Relaxed surfaces of Ba2MgSe3 (Pnma)

Miller indices refer to the conventional cell with roughly a = 9.2 Å, b = 4.5 Å, c = 17.7 Å. A slab's termination, or an adsorbate's site, needn't be the most stable one. Unless it was free, the lattice is the bulk crystal's, which may come from another functional.

A (210) slab (32 Ba, 16 Mg and 48 Se atoms), relaxed in r2SCAN+rVV10:
96
Lattice="12.8391 0 0 0 17.8226 0 0 0 28.6377" pbc="T T F"
Se 1.582 12.774 8.123
Se 8.001 13.96 8.123
Mg 7.604 11.504 8.276
Mg 1.184 15.23 8.276
Ba 11.147 12.796 8.361
Ba 4.727 13.938 8.361
Se 5.3 10.705 8.715
Se 11.719 16.029 8.715
Ba 2.333 9.49 8.887
Ba 8.753 17.244 8.887
Se 9.422 10.279 9.351
Se 3.002 16.455 9.351
Se 6.273 1.218 9.474
Se 12.692 7.694 9.474
Ba 0.759 0.787 10.412
Se 10.39 1.744 10.423
Se 3.97 7.168 10.423
Ba 7.178 8.124 10.412
Ba 4.503 3.856 10.698
Se 1.198 3.981 10.667
Se 7.618 4.931 10.667
Ba 10.923 5.056 10.698
Mg 7.953 2.418 10.949
Mg 1.533 6.494 10.949
Mg 4.728 11.261 11.219
Mg 11.148 15.473 11.219
Ba 8.206 12.761 11.543
Se 11.484 12.948 11.51
Se 5.064 13.786 11.51
Ba 1.786 13.972 11.543
Ba 11.885 9.647 11.822
Ba 5.465 17.087 11.822
Se 2.29 10.697 11.916
Se 8.71 16.036 11.916
Se 3.148 1.263 12.675
Se 9.568 7.648 12.675
Se 6.407 10.202 12.759
Se 12.827 16.532 12.759
Se 7.247 1.772 13.509
Se 0.827 7.139 13.509
Ba 10.45 0.81 13.567
Ba 4.03 8.101 13.567
Ba 1.326 3.807 13.914
Se 10.878 4.083 13.874
Se 4.459 4.828 13.874
Ba 7.746 5.104 13.914
Mg 4.838 2.325 14.238
Mg 11.258 6.587 14.238
Mg 1.581 11.236 14.4
Mg 8.001 15.498 14.4
Ba 5.093 12.718 14.724
Ba 11.513 14.015 14.724
Se 8.38 12.994 14.763
Se 1.961 13.74 14.763
Ba 8.809 9.722 15.071
Se 12.012 10.684 15.129
Se 5.593 16.05 15.129
Ba 2.389 17.012 15.071
Se 0.012 1.291 15.879
Se 6.432 7.62 15.879
Se 3.271 10.174 15.963
Se 9.691 16.56 15.963
Se 4.129 1.786 16.721
Se 10.549 7.125 16.721
Ba 7.374 0.736 16.816
Ba 0.954 8.176 16.816
Ba 11.053 3.85 17.094
Se 7.775 4.037 17.127
Se 1.355 4.874 17.127
Ba 4.633 5.061 17.094
Mg 1.691 2.349 17.418
Mg 8.111 6.562 17.418
Mg 11.306 11.329 17.689
Mg 4.886 15.405 17.689
Ba 1.916 12.767 17.939
Ba 8.336 13.967 17.939
Se 5.221 12.892 17.971
Se 11.641 13.842 17.971
Ba 5.661 9.698 18.226
Se 8.869 10.655 18.215
Se 2.449 16.079 18.215
Ba 12.08 17.036 18.226
Se 0.147 10.129 19.164
Se 6.566 16.605 19.164
Se 9.837 1.367 19.287
Se 3.417 7.544 19.287
Ba 4.087 0.579 19.75
Ba 10.506 8.332 19.75
Se 1.12 1.794 19.922
Se 7.539 7.118 19.922
Ba 8.112 3.885 20.277
Ba 1.693 5.026 20.277
Mg 11.655 2.593 20.362
Mg 5.235 6.318 20.362
Se 4.838 3.863 20.514
Se 11.257 5.049 20.514
